Relaxed point defects in Sb2GeTeGa4 (I-4)

Each is one defect in a periodic cell, named by the atoms that it adds and removes. Nearby atoms may have rearranged, and its site needn't be the most stable one. Unless it was free, the lattice is the bulk crystal's, which may come from another functional.

One Ga vacancy (Ga23Ge6Sb12Te6, charge -3), loosely relaxed in r2SCAN+rVV10:
47
Lattice="3.0124 -9.0371 -6.0104 3.0124 9.0371 -6.0104 9.0371 -3.0124 6.0104" pbc="T T T"
Sb 6.014 -3.011 -9.013
Ga 4.752 1.556 -7.497
Ga 7.469 -1.428 -7.436
Ga 4.738 -4.614 -7.295
Ge 6.03 0.014 -6.062
Sb 9.011 -3.043 -6.01
Sb 3.04 2.997 -6.035
Sb 3.195 -8.833 -5.788
Ge 5.649 -6.28 -5.716
Ga 7.349 -4.751 -4.758
Ga 13.589 -4.589 -4.727
Ga 10.612 -1.396 -4.661
Ga 7.482 1.389 -4.656
Ga 4.552 -1.339 -4.647
Ga 4.575 4.663 -4.63
Sb 3.244 -6.179 -3.269
Te 6.01 -9.017 -3.062
Sb 8.997 -6.018 -3.039
Te 6.016 -3.008 -3.031
Te 12.075 -3.016 -3.019
Sb 3.017 0.021 -2.97
Sb 9.043 -0.004 -3.027
Te 6.022 2.997 -2.999
Ga 4.281 -4.519 -1.473
Ga 7.632 -7.656 -1.424
Ga 10.404 -4.463 -1.407
Ga 7.622 -1.549 -1.391
Ga 10.426 1.56 -1.381
Ga 7.662 4.463 -1.385
Ga 10.504 -10.555 -1.301
Ga 1.569 -1.477 -1.278
Ga 4.264 1.682 -1.248
Sb 6.016 -6.019 -0.058
Ge 9.072 -9.033 -0.022
Sb 12.041 -6.013 -0.02
Ge 3.027 -3.006 -0.02
Ge 9.025 -3.006 -0.015
Sb 5.991 0.012 -0.012
Ge 9.049 3.015 0.01
Ga 10.552 -7.705 1.425
Ga 7.573 -4.417 1.369
Ga 4.462 -1.638 1.435
Ga 10.495 -1.634 1.388
Ga 7.577 1.623 1.386
Te 9.058 -6.017 3.012
Sb 6.07 -3.013 3.027
Te 9.055 0.014 3.012

One Ga vacancy (Ga23Ge6Sb12Te6, charge -2, atomic moments summing to 0.6 μB), loosely relaxed in r2SCAN+rVV10:
47
Lattice="3.0124 -9.0371 -6.0104 3.0124 9.0371 -6.0104 9.0371 -3.0124 6.0104" pbc="T T T"
Sb 6.016 -3.015 -9.012
Ga 4.762 1.531 -7.519
Ga 7.466 -1.444 -7.429
Ga 4.762 -4.623 -7.293
Ge 6.028 0.01 -6.054
Sb 3.056 3.002 -6.053
Sb 9.017 -3.05 -6.006
Sb 3.189 -8.831 -5.769
Ge 5.629 -6.282 -5.662
Ga 7.351 -4.747 -4.759
Ga 13.585 -4.598 -4.728
Ga 10.61 -1.402 -4.663
Ga 7.478 1.388 -4.657
Ga 4.555 -1.34 -4.641
Ga 4.581 4.65 -4.627
Sb 3.229 -6.148 -3.281
Te 5.996 -9.014 -3.036
Sb 8.996 -6.019 -3.039
Te 6.022 -3.002 -3.026
Te 12.07 -3.023 -3.021
Sb 3.005 0.026 -2.965
Sb 9.042 -0.002 -3.03
Te 6.003 2.986 -2.98
Ga 4.313 -4.517 -1.483
Ga 7.636 -7.649 -1.427
Ga 10.392 -4.458 -1.42
Ga 7.623 -1.536 -1.398
Ga 10.426 1.554 -1.392
Ga 7.664 4.454 -1.391
Ga 10.507 -10.561 -1.311
Ga 1.574 -1.48 -1.289
Ga 4.239 1.67 -1.237
Ge 9.065 -9.04 -0.022
Sb 6.02 -6.018 -0.042
Sb 12.05 -5.995 -0.033
Ge 3.022 -3.012 -0.011
Ge 9.026 -2.991 -0.014
Sb 5.985 0.022 0.006
Ge 9.051 3.008 0.012
Ga 10.544 -7.675 1.371
Ga 7.58 -4.404 1.359
Ga 4.459 -1.635 1.429
Ga 10.502 -1.624 1.376
Ga 7.588 1.62 1.391
Te 9.061 -6.02 3.011
Sb 6.067 -3.016 3.03
Te 9.066 0.012 3.017

One interstitial Te atom (Ga24Ge6Sb12Te7, charge -2), loosely relaxed in r2SCAN+rVV10:
49
Lattice="3.0124 -9.0371 -6.0104 3.0124 9.0371 -6.0104 9.0371 -3.0124 6.0104" pbc="T T T"
Sb 6.039 -3.099 -8.979
Te 8.942 0.033 -9.048
Ga 4.777 1.459 -7.521
Ga 7.438 -1.469 -7.407
Ga 4.91 -4.314 -6.968
Sb 3.111 3.001 -6.194
Sb 9.099 -3.019 -6.031
Ge 6.032 -0.019 -6.042
Ge 11.959 0.019 -5.937
Ge 6.317 -5.889 -5.807
Sb 3.081 -2.908 -5.846
Ga 4.372 -7.201 -5.128
Ga 7.503 1.397 -4.706
Ga 4.57 4.651 -4.714
Ga 10.535 -1.365 -4.577
Ga 13.397 -4.871 -4.541
Ga 4.61 -1.268 -4.493
Ga 7.761 -4.613 -4.399
Sb 3.055 -5.99 -3.166
Sb 2.905 0.129 -3.085
Te 6.08 3.088 -3.112
Sb 9.196 -6.28 -3.02
Te 6.12 -2.962 -3.004
Te 12.074 -3.046 -3.039
Sb 8.981 0.01 -2.994
Te 12.551 -9.401 -1.651
Ga 4.189 1.838 -1.6
Ga 7.767 4.64 -1.565
Ga 10.592 -4.718 -1.528
Ga 4.402 -4.422 -1.494
Ga 7.59 -7.674 -1.413
Ga 1.576 -1.498 -1.415
Ga 10.418 1.564 -1.438
Ga 10.282 -10.589 -1.166
Ga 7.75 -1.402 -1.126
Ge 9.115 -3.283 -0.366
Sb 5.637 0.081 -0.376
Ge 8.976 3.06 -0.173
Sb 6.025 -5.991 -0.086
Ge 2.993 -2.982 -0.095
Sb 11.9 5.792 0.122
Ga 10.657 -1.874 0.892
Ga 7.269 1.715 0.874
Ga 7.628 -4.341 1.256
Ga 4.361 -1.501 1.303
Ga 10.448 -7.599 1.362
Te 8.473 -0.535 1.38
Sb 6.093 -2.818 2.82
Te 8.999 -5.967 2.953

One interstitial Te atom (Ga24Ge6Sb12Te7, charge -1, atomic moments summing to 0.5 μB), loosely relaxed in r2SCAN+rVV10:
49
Lattice="3.0124 -9.0371 -6.0104 3.0124 9.0371 -6.0104 9.0371 -3.0124 6.0104" pbc="T T T"
Sb 5.963 -0.126 -11.878
Sb 6.021 -3.1 -8.964
Te 9.023 -0.027 -9
Ga 4.741 1.483 -7.488
Ga 7.382 -1.477 -7.379
Ga 4.775 -4.325 -7.01
Sb 9.064 -3.021 -6.029
Ge 6.019 0.011 -6.035
Ge 6.157 -5.932 -5.877
Sb 3.009 -2.872 -5.875
Ge 11.963 0.032 -5.916
Ga 4.62 -7.43 -4.707
Ga 7.498 1.398 -4.687
Ga 4.567 4.665 -4.691
Ga 13.462 -4.797 -4.553
Ga 10.528 -1.372 -4.582
Ga 7.675 -4.68 -4.493
Ga 4.604 -1.273 -4.521
Sb 9.165 -6.283 -3.083
Sb 3.084 -6 -3.104
Sb 2.892 0.119 -3.126
Te 6.069 3.094 -3.091
Te 6.084 -3.007 -3.045
Te 12.076 -3.024 -3.045
Sb 8.99 0.019 -2.996
Ga 10.528 -4.689 -1.6
Ga 4.172 1.805 -1.613
Ga 7.749 4.648 -1.543
Ga 7.628 -7.609 -1.376
Ga 4.391 -4.416 -1.433
Ga 1.604 -1.467 -1.4
Ga 10.414 1.598 -1.438
Ga 7.648 -1.49 -1.292
Ga 10.346 -10.527 -1.131
Ge 9.067 -3.272 -0.391
Sb 5.675 0.082 -0.382
Sb 12.126 0.025 -0.169
Ge 9.018 3.115 -0.159
Ge 2.991 -2.958 -0.061
Sb 6.027 -5.979 -0.047
Ga 10.644 -1.881 0.82
Ga 7.325 1.732 0.85
Ga 7.655 -4.351 1.286
Ga 4.449 -1.544 1.295
Ga 10.486 -7.621 1.375
Te 8.433 -0.546 1.396
Sb 6.144 -2.831 2.876
Te 9.043 -5.974 2.975
Te 9.563 -0.36 4.054

One interstitial Sb atom (Ga24Ge6Sb13Te6, charge +1), loosely relaxed in r2SCAN+rVV10:
49
Lattice="3.0124 -9.0371 -6.0104 3.0124 9.0371 -6.0104 9.0371 -3.0124 6.0104" pbc="T T T"
Sb 5.961 3.069 -9.001
Sb 5.968 -3.019 -8.948
Te 8.607 0.04 -8.753
Ga 4.612 1.492 -7.352
Ga 4.763 -4.691 -7.32
Ga 7.15 -1.513 -7.156
Ge 5.864 5.908 -6.118
Sb 3.121 -3.097 -5.987
Sb 8.998 -2.952 -5.957
Sb 9.004 2.959 -6.028
Sb 3.109 -8.997 -5.909
Ge 6.152 -6.111 -5.909
Ge 5.86 0.033 -5.863
Ga 10.672 -1.341 -4.692
Ga 7.529 -4.636 -4.581
Ga 7.415 1.396 -4.59
Ga 4.465 4.65 -4.594
Ga 4.558 -7.31 -4.547
Ga 13.57 -4.516 -4.54
Ga 4.475 -1.391 -4.51
Sb 9.128 0.04 -3.098
Sb 9.082 -6.033 -2.998
Te 6.054 -3.016 -2.979
Te 12.039 -2.974 -2.98
Te 5.971 3.07 -3.006
Sb 2.959 -0.009 -2.913
Ga 7.943 -1.727 -1.544
Ga 10.535 -10.561 -1.359
Ga 7.612 -7.65 -1.427
Ga 4.419 -4.474 -1.377
Ga 1.523 -1.574 -1.387
Ga 10.424 1.618 -1.408
Ga 7.555 4.556 -1.381
Ga 10.541 -4.562 -1.344
Ga 4.456 1.489 -1.339
Sb 6.612 0.24 -0.438
Ge 9.092 -9.059 -0.104
Ge 9.218 3.276 -0.104
Ge 9.159 -3.107 0.013
Sb 11.987 0.023 0.005
Ga 10.475 -7.65 1.332
Ga 7.584 -4.445 1.274
Ga 7.851 1.898 1.311
Ga 3.761 -1.563 1.448
Ga 10.511 -1.638 1.412
Sb 5.86 -0.371 2.147
Te 9.015 -6.022 2.927
Sb 6.128 -3.094 2.983
Te 9.149 0.025 3.013

One interstitial Sb atom (Ga24Ge6Sb13Te6, charge +3), relaxed in r2SCAN+rVV10:
49
Lattice="3.0124 -9.0371 -6.0104 3.0124 9.0371 -6.0104 9.0371 -3.0124 6.0104" pbc="T T T"
Sb 6.038 -3.047 -8.995
Te 8.982 -0.001 -8.998
Sb 6.007 2.983 -9.045
Ga 4.684 -4.583 -7.362
Ga 4.63 1.468 -7.386
Ga 7.367 -1.486 -7.348
Ge 5.937 5.928 -6.14
Ge 6.016 -6.081 -6.017
Sb 3.074 -3.029 -6.017
Sb 9.014 -3.022 -5.995
Ge 6.017 0.024 -6.033
Ge 12.036 0.005 -6.002
Sb 8.92 3.1 -5.912
Sb 3.116 8.901 -5.916
Ga 7.436 -4.659 -4.678
Ga 4.564 -7.399 -4.626
Ga 4.618 -1.394 -4.648
Ga 10.563 -1.403 -4.627
Ga 7.423 1.367 -4.593
Ga 4.551 4.632 -4.62
Ga 13.512 -4.667 -4.54
Sb 9.067 -9.031 -3.08
Sb 9.045 -5.954 -3.011
Te 6.052 -3.033 -3.032
Te 12.066 -2.992 -3.022
Sb 3.053 -0.028 -3.042
Sb 9.047 0.026 -3.029
Te 5.999 3.019 -3.001
Sb 9.06 5.947 -3.028
Ga 4.39 -4.475 -1.467
Ga 1.631 -1.58 -1.477
Ga 7.763 -1.649 -1.463
Ga 10.53 -4.477 -1.373
Ga 4.365 1.565 -1.415
Ga 10.469 1.555 -1.431
Ga 7.585 4.477 -1.38
Ga 10.505 -10.67 -1.191
Ga 7.528 -7.442 -1.22
Sb 6.102 -0.017 -0.156
Ge 9.171 3.129 -0.128
Ge 9.098 -3.059 -0.045
Sb 12.048 0.014 -0.011
Ga 4.41 -1.762 1.206
Ga 7.708 1.764 1.222
Ga 10.542 -7.644 1.34
Ga 7.652 -4.406 1.336
Ga 10.552 -1.688 1.32
Te 9.055 -6.05 2.936
Te 9.139 -0.073 2.999

One interstitial Sb atom (Ga24Ge6Sb13Te6, charge -1), loosely relaxed in r2SCAN+rVV10:
49
Lattice="3.0124 -9.0371 -6.0104 3.0124 9.0371 -6.0104 9.0371 -3.0124 6.0104" pbc="T T T"
Sb 6.06 -2.9 -9.1
Ga 4.681 1.417 -7.48
Ga 7.461 -1.417 -7.447
Ga 4.849 -4.29 -7.268
Ge 6.033 -0.036 -6.064
Ge 5.911 6.078 -6.065
Sb 8.987 -3.042 -5.993
Sb 8.943 3.071 -6.024
Ge 6.121 -5.9 -5.922
Ge 11.853 0.011 -5.944
Ga 4.53 -7.347 -4.756
Ga 13.494 -4.586 -4.734
Ga 4.712 -1.552 -4.671
Ga 7.432 1.375 -4.655
Ga 4.536 4.645 -4.666
Ga 10.479 -1.397 -4.56
Ga 7.59 -4.67 -4.461
Te 6.003 -8.967 -3.065
Sb 3.001 -6.021 -3.072
Sb 3.146 -0.235 -3.113
Te 5.876 2.921 -3.052
Te 6.075 -3.074 -2.956
Te 12.027 -3.022 -3.035
Sb 8.907 -0.032 -2.98
Te 11.958 2.992 -3.044
Sb 8.714 5.857 -2.984
Sb 9.093 -6.003 -2.871
Te 1.272 2.535 -2.47
Ga 1.515 -1.523 -1.453
Ga 4.145 1.572 -1.495
Ga 9.987 -10.513 -1.423
Ga 7.565 -7.535 -1.361
Ga 4.291 -4.422 -1.405
Ga 10.331 1.528 -1.401
Ga 7.463 4.296 -1.36
Ga 10.372 -4.343 -1.291
Ga 7.519 -1.471 -1.26
Sb 12.11 0.007 -0.145
Sb 5.812 0.136 -0.054
Sb 11.992 -6.016 -0.012
Ge 8.986 2.99 0.003
Ge 8.967 -2.884 0.115
Ga 10.791 -1.75 1.243
Ga 10.423 -7.687 1.345
Ga 4.38 -1.615 1.339
Ga 7.475 -4.335 1.432
Ga 7.472 1.719 1.397
Sb 7.889 -0.615 2.297
Sb 8.907 -2.891 5.844

One interstitial Sb atom (Ga24Ge6Sb13Te6, charge -3), loosely relaxed in r2SCAN+rVV10:
49
Lattice="3.0124 -9.0371 -6.0104 3.0124 9.0371 -6.0104 9.0371 -3.0124 6.0104" pbc="T T T"
Sb 6.169 -3.009 -8.92
Te 9.007 0.031 -8.949
Ga 4.509 -4.415 -7.376
Ga 7.274 -1.296 -7.332
Ga 5.311 2.053 -6.857
Ge 5.962 -5.926 -6.084
Sb 14.991 -2.976 -5.966
Sb 8.92 -2.883 -6.029
Sb 8.957 3.091 -5.933
Ge 11.911 0.018 -5.821
Ge 6.124 0.086 -5.827
Ga 5.044 3.99 -5.404
Ga 4.634 -7.397 -4.693
Ga 7.467 -4.628 -4.669
Ga 13.615 -4.845 -4.608
Ga 4.544 -1.324 -4.64
Ga 10.465 -1.426 -4.48
Ga 7.516 1.431 -4.409
Te 11.905 -3.312 -3.196
Te 6.128 -2.901 -3.066
Sb 3.009 0.096 -3.086
Sb 8.914 -6.07 -2.982
Sb 3.235 -5.926 -3.047
Te 6.042 3.142 -2.981
Te 12.02 3.023 -2.924
Sb 9.022 6.089 -2.931
Sb 9.015 0.048 -2.843
Ga 10.257 -4.458 -1.41
Ga 4.481 -4.246 -1.438
Ga 1.601 -1.412 -1.407
Sb 11.876 -1.005 -1.425
Ga 4.357 1.687 -1.441
Ga 7.573 -7.549 -1.25
Ga 7.57 -1.467 -1.268
Ga 10.373 1.612 -1.258
Ga 7.584 4.612 -1.275
Ga 10.3 -10.372 -1.239
Ge 8.947 -2.982 0.035
Ge 2.977 -2.891 -0.043
Sb 5.911 0.092 0.041
Ge 8.932 3.077 0.014
Sb 11.915 -5.944 0.061
Ga 10.799 -1.689 0.923
Sb 11.48 0.892 1.032
Ga 4.424 -1.615 1.433
Ga 10.477 -7.672 1.492
Ga 7.549 -4.361 1.462
Ga 7.558 1.641 1.478
Te 8.9 -0.003 3.146

One interstitial Sb atom (Ga24Ge6Sb13Te6, charge +2, atomic moments summing to 0.5 μB), relaxed in r2SCAN+rVV10:
49
Lattice="3.0124 -9.0371 -6.0104 3.0124 9.0371 -6.0104 9.0371 -3.0124 6.0104" pbc="T T T"
Sb 6.033 -3.025 -9.009
Te 8.832 -0.003 -9.005
Sb 5.973 3.014 -9.049
Ga 4.638 1.463 -7.392
Ga 4.793 -4.597 -7.346
Ga 7.306 -1.464 -7.348
Ge 5.951 5.954 -6.133
Ge 6.063 -6.093 -5.954
Sb 3.118 -3.064 -6.012
Sb 8.997 -3.002 -6.019
Ge 5.973 0.008 -5.991
Sb 8.938 3.064 -5.959
Sb 3.068 8.948 -5.944
Ga 4.512 -7.373 -4.626
Ga 7.499 -4.673 -4.645
Ga 13.492 -4.651 -4.563
Ga 4.595 -1.41 -4.599
Ga 10.573 -1.4 -4.649
Ga 7.415 1.374 -4.606
Ga 4.553 4.648 -4.631
Sb 9.058 -9.076 -3.172
Sb 9.081 -5.979 -2.982
Te 6.079 -3.044 -3.018
Te 12.05 -2.996 -3.015
Sb 3.039 -0.041 -3.015
Sb 9.051 0.027 -3.045
Te 5.982 3.017 -3.003
Sb 9.037 5.94 -3.042
Ga 4.387 -4.473 -1.461
Ga 7.796 -1.656 -1.456
Ga 1.602 -1.572 -1.451
Ga 4.365 1.547 -1.395
Ga 10.458 1.564 -1.432
Ga 7.576 4.469 -1.37
Ga 10.534 -10.602 -1.294
Ga 7.5 -7.523 -1.318
Ga 10.547 -4.503 -1.331
Sb 6.14 -0.016 -0.173
Ge 9.136 3.101 -0.104
Ge 9.016 -9.039 -0.033
Ge 9.132 -3.048 -0.013
Sb 12.062 0.02 -0.031
Ga 10.509 -7.639 1.318
Ga 7.627 -4.398 1.312
Ga 4.358 -1.696 1.254
Ga 7.768 1.69 1.309
Ga 10.59 -1.657 1.351
Te 9.038 -6.03 2.93
Te 9.282 -0.035 3.031

One interstitial Sb atom (Ga24Ge6Sb13Te6, charge -2, atomic moments summing to 0.5 μB), relaxed in r2SCAN+rVV10:
49
Lattice="3.0124 -9.0371 -6.0104 3.0124 9.0371 -6.0104 9.0371 -3.0124 6.0104" pbc="T T T"
Te 9.015 0.004 -8.972
Sb 5.865 -2.951 -8.916
Ga 7.362 -1.422 -7.389
Ga 4.402 -4.491 -7.327
Ga 5.408 2.018 -6.889
Ge 5.96 -5.943 -6.104
Sb 8.951 -2.962 -6.038
Sb 14.998 -2.964 -5.978
Ge 6.155 0.002 -5.915
Sb 8.977 3.09 -5.932
Ge 11.908 0.007 -5.824
Ga 5.168 3.961 -5.431
Sb 2.611 3.942 -4.901
Ga 4.642 -7.407 -4.699
Ga 7.444 -4.645 -4.674
Ga 4.544 -1.329 -4.668
Ga 13.464 -4.643 -4.612
Ga 10.396 -1.372 -4.501
Ga 7.533 1.37 -4.455
Sb 3.281 -5.908 -3.06
Te 11.788 -3.204 -3.116
Te 6.155 -2.875 -3.088
Sb 3.015 0.094 -3.1
Sb 8.889 -6.073 -2.976
Te 6.051 3.095 -2.994
Te 12.018 3.027 -2.891
Sb 9.023 6.074 -2.937
Sb 9.035 0.101 -2.78
Ga 4.542 -4.231 -1.457
Ga 4.357 1.673 -1.453
Ga 10.208 -4.494 -1.36
Ga 1.613 -1.425 -1.409
Sb 11.97 -0.883 -1.445
Ga 7.588 -1.461 -1.267
Ga 7.593 4.559 -1.336
Ga 10.287 -10.387 -1.247
Ga 7.572 -7.56 -1.246
Ga 10.392 1.686 -1.14
Ge 3.025 -2.894 -0.072
Sb 5.911 0.089 0.03
Sb 11.869 -5.969 0.105
Ge 8.96 -2.958 0.057
Ge 8.879 3.111 0.065
Ga 10.832 -1.649 0.909
Ga 4.445 -1.624 1.421
Ga 10.441 -7.702 1.542
Ga 7.574 -4.365 1.476
Ga 7.522 1.64 1.485
Te 8.872 -0.028 3.114

One interstitial Ge atom (Ga24Ge7Sb12Te6, charge +2), relaxed in r2SCAN+rVV10:
49
Lattice="3.0124 -9.0371 -6.0104 3.0124 9.0371 -6.0104 9.0371 -3.0124 6.0104" pbc="T T T"
Sb 6.01 2.987 -9.05
Sb 6.041 -3.034 -9.006
Te 9.019 -0.002 -9.029
Ga 4.673 -4.583 -7.38
Ga 7.397 -1.469 -7.369
Ga 4.638 1.459 -7.391
Ge 5.976 5.953 -6.1
Ge 6.024 -6.065 -6.027
Sb 3.058 -3.032 -6.019
Sb 9.023 -3.024 -6.003
Ge 6.03 0.014 -6.034
Ge 12.037 -0.009 -6.024
Sb 8.963 3.073 -5.958
Sb 3.079 8.942 -5.959
Ga 7.457 -4.667 -4.664
Ga 4.611 -1.395 -4.651
Ga 4.568 -7.401 -4.642
Ga 13.51 -4.667 -4.578
Ga 10.573 -1.399 -4.631
Ga 7.452 1.371 -4.613
Ga 4.558 4.633 -4.628
Ge 9.038 -9.042 -3.058
Sb 9.05 -5.996 -3.015
Te 6.055 -3.03 -3.03
Te 12.062 -3.007 -3.021
Sb 3.05 -0.028 -3.034
Sb 9.048 0.015 -3.025
Te 6.015 3.014 -3.008
Sb 9.053 5.981 -3.024
Ga 4.39 -4.475 -1.456
Ga 10.492 -4.484 -1.374
Ga 1.639 -1.581 -1.446
Ga 7.732 -1.617 -1.432
Ga 4.385 1.557 -1.404
Ga 10.459 1.557 -1.42
Ga 7.612 4.472 -1.379
Ga 10.49 -10.606 -1.27
Ga 7.572 -7.488 -1.279
Sb 6.086 -0.013 -0.091
Ge 9.122 3.075 -0.086
Ge 9.083 -3.047 -0.035
Sb 12.05 0.004 -0.012
Ga 10.518 -7.656 1.34
Ga 7.629 -4.396 1.348
Ga 4.441 -1.72 1.253
Ga 10.535 -1.676 1.343
Ga 7.674 1.704 1.289
Te 9.055 -6.042 2.949
Te 9.098 -0.052 2.991

One interstitial Ge atom (Ga24Ge7Sb12Te6, charge -2), relaxed in r2SCAN+rVV10:
49
Lattice="3.0124 -9.0371 -6.0104 3.0124 9.0371 -6.0104 9.0371 -3.0124 6.0104" pbc="T T T"
Sb 6.235 -3.143 -8.936
Ga 4.645 -4.596 -7.416
Ga 7.531 -1.521 -7.406
Ga 4.63 1.434 -7.383
Ge 6.043 -0.118 -6.154
Ge 6.058 -6.074 -6.121
Sb 3.031 -9.01 -6.005
Sb 8.938 2.981 -6.01
Ge 5.958 5.974 -6.017
Sb 9.144 -2.855 -5.857
Ga 7.517 -4.663 -4.756
Ga 4.604 -7.361 -4.659
Ga 4.521 -1.378 -4.712
Ga 7.228 1.384 -4.702
Ga 4.585 4.496 -4.662
Ga 10.573 -1.179 -4.467
Ga 13.795 -4.587 -4.348
Ge 5.37 2.505 -3.609
Sb 9.004 -6.02 -3.058
Te 5.993 -3.025 -3.107
Sb 2.81 -0.168 -3.096
Te 6.04 -9.027 -3.021
Sb 3.004 -6.031 -3.028
Te 12.053 -2.979 -3.005
Sb 8.888 0.158 -2.992
Te 11.99 2.968 -3.035
Ga 4.243 1.489 -1.654
Te 6.928 2.884 -1.602
Ga 10.475 -10.414 -1.419
Ga 7.642 -7.543 -1.364
Ga 10.383 -4.453 -1.429
Ga 4.38 -4.438 -1.415
Ga 1.541 -1.646 -1.383
Ga 7.577 -1.545 -1.432
Ga 10.314 1.628 -1.368
Ga 8.178 4.973 -0.921
Sb 12.024 -6.038 -0.081
Ge 8.965 -3.013 -0.076
Sb 5.879 -0.031 -0.084
Sb 11.963 0.002 -0.109
Ge 9.03 -9.026 -0.011
Ge 9.344 3.149 0.271
Ga 7.491 1.746 1.171
Ga 10.498 -7.65 1.348
Ga 7.542 -4.42 1.331
Ga 10.435 -1.643 1.31
Ga 4.422 -1.676 1.36
Te 9.055 0.052 2.935
Sb 6.106 -2.921 2.964

One interstitial Ge atom (Ga24Ge7Sb12Te6, charge -4), relaxed in r2SCAN+rVV10:
49
Lattice="3.0124 -9.0371 -6.0104 3.0124 9.0371 -6.0104 9.0371 -3.0124 6.0104" pbc="T T T"
Sb 6.255 -2.916 -9.084
Ga 4.782 1.371 -7.51
Ga 7.659 -1.469 -7.433
Ga 4.852 -4.204 -7.289
Sb 3.178 2.98 -6.155
Ge 6.143 -0.102 -6.086
Ge 11.965 -0.1 -6.073
Ge 6.021 -5.877 -6.004
Sb 9.068 -3.178 -5.909
Ga 4.498 -7.375 -4.811
Ga 4.742 4.707 -4.758
Ga 13.642 -4.707 -4.724
Ga 4.66 -1.49 -4.693
Ga 7.518 1.307 -4.652
Ga 10.636 -1.482 -4.595
Ga 7.618 -4.862 -4.465
Sb 2.948 -0.099 -3.275
Te 5.875 2.909 -3.153
Te 6.072 -8.937 -3.135
Sb 3.031 -5.987 -3.098
Te 12.188 -3.104 -3.074
Te 12.027 2.947 -3.088
Te 6.101 -3.026 -2.991
Sb 9.033 -0.128 -2.983
Sb 9.29 -5.971 -2.796
Sb 8.413 5.502 -2.778
Ga 3.952 1.715 -1.732
Ga 9.951 -10.824 -1.513
Ga 1.638 -1.55 -1.506
Ga 7.683 -7.551 -1.42
Ga 4.388 -4.409 -1.427
Ga 10.444 1.454 -1.392
Ga 7.313 -1.224 -1.261
Ga 10.183 -3.881 -1.118
Ga 7.509 3.894 -1.023
Sb 5.796 0.7 -0.298
Sb 11.954 -5.872 -0.114
Ge 3.152 -2.82 -0.056
Sb 6 -6.027 -0.045
Ge 9.129 2.661 0.292
Ge 8.327 -2.362 0.642
Ga 10.503 -7.7 1.208
Ga 4.728 -1.302 1.194
Ga 10.519 -1.497 1.278
Ga 7.29 -4.386 1.624
Ga 7.753 1.293 1.806
Ge 6.971 -0.97 2.22
Te 9.763 -0.062 3.393
Sb 8.95 -3.006 5.784

One interstitial Ge atom (Ga24Ge7Sb12Te6, charge -1, atomic moments summing to 0.6 μB), loosely relaxed in r2SCAN+rVV10:
49
Lattice="3.0124 -9.0371 -6.0104 3.0124 9.0371 -6.0104 9.0371 -3.0124 6.0104" pbc="T T T"
Sb 6.145 -3.091 -8.985
Ga 4.642 -4.576 -7.413
Ga 7.487 -1.494 -7.422
Ga 4.635 1.443 -7.388
Ge 6.043 -6.049 -6.102
Ge 6.04 -0.081 -6.12
Sb 3.042 -9.006 -6.018
Sb 8.964 2.989 -6.028
Ge 5.976 5.98 -6.027
Sb 9.109 -2.859 -5.881
Ga 7.528 -4.672 -4.742
Ga 4.547 -1.391 -4.706
Ga 7.278 1.425 -4.694
Ga 4.541 4.558 -4.68
Ga 4.594 -7.357 -4.649
Ga 10.57 -1.196 -4.499
Ga 13.691 -4.543 -4.433
Ge 5.398 2.579 -3.617
Te 6.011 -3.032 -3.095
Sb 2.872 -0.132 -3.104
Te 6.038 -9.026 -3.024
Sb 3.006 -6.022 -3.024
Sb 9.021 -6.025 -3.048
Te 12.035 -2.962 -3.003
Sb 8.9 0.137 -3.002
Te 12.013 2.985 -3.046
Ga 4.258 1.536 -1.61
Te 6.924 2.751 -1.523
Ga 10.457 -10.437 -1.394
Ga 7.65 -7.553 -1.376
Ga 10.388 -4.452 -1.424
Ga 4.392 -4.439 -1.419
Ga 1.572 -1.619 -1.395
Ga 7.573 -1.542 -1.421
Ga 10.358 1.595 -1.403
Ga 8.097 4.951 -0.985
Sb 12.028 -6.03 -0.073
Ge 8.976 -3.006 -0.079
Sb 11.973 -0.005 -0.098
Ge 9.03 -9.023 -0.01
Sb 5.88 -0.047 -0.047
Ge 9.287 3.066 0.214
Ga 10.503 -7.652 1.347
Ga 7.564 -4.424 1.317
Ga 10.444 -1.648 1.309
Ga 7.535 1.641 1.296
Ga 4.408 -1.687 1.381
Sb 6.114 -2.938 2.954
Te 9.069 0.009 2.973

One interstitial Ge atom (Ga24Ge7Sb12Te6, charge -3, atomic moments summing to 0.5 μB), loosely relaxed in r2SCAN+rVV10:
49
Lattice="3.0124 -9.0371 -6.0104 3.0124 9.0371 -6.0104 9.0371 -3.0124 6.0104" pbc="T T T"
Sb 6.072 -2.923 -9.073
Ga 4.697 1.475 -7.487
Ga 7.458 -1.408 -7.434
Ga 4.8 -4.391 -7.29
Ge 6.012 -0.032 -6.054
Ge 5.881 6.042 -6.053
Ge 6.142 -5.9 -5.956
Ge 11.882 -0.017 -5.985
Sb 8.952 3.06 -6.026
Sb 8.945 -3.051 -5.931
Ga 4.546 -7.341 -4.806
Ga 13.559 -4.62 -4.788
Ga 4.716 -1.597 -4.653
Ga 4.51 4.59 -4.658
Ga 10.538 -1.429 -4.571
Ga 7.478 1.324 -4.643
Ga 7.633 -4.789 -4.405
Sb 3.069 -0.242 -3.186
Te 6.017 -8.934 -3.051
Sb 3.031 -6.01 -3.104
Te 12.143 -3.029 -3.096
Te 11.953 3.003 -3.107
Sb 8.963 -0.082 -2.951
Te 5.915 2.899 -3.035
Te 6.116 -3.102 -2.917
Sb 8.642 5.869 -2.919
Sb 9.284 -5.936 -2.776
Ga 4.075 1.568 -1.567
Ga 10.055 -10.483 -1.519
Ga 1.527 -1.549 -1.48
Ga 7.65 -7.48 -1.37
Ga 4.291 -4.422 -1.405
Ga 10.37 1.525 -1.384
Ga 7.445 4.306 -1.268
Ga 7.445 -1.423 -1.241
Ga 10.454 -4.088 -1.09
Sb 12.032 -6.045 -0.056
Sb 12.048 -0.077 -0.094
Sb 5.705 0.156 -0.101
Ge 8.982 2.935 0.032
Ga 10.86 -2.33 0.654
Ge 8.456 -2.225 0.802
Ga 10.457 -7.689 1.286
Ga 4.358 -1.621 1.341
Ga 7.421 1.603 1.367
Ga 7.37 -4.292 1.455
Ge 7.928 -0.469 2.463
Te 10.35 -0.393 3.258
Sb 8.938 -2.894 5.784
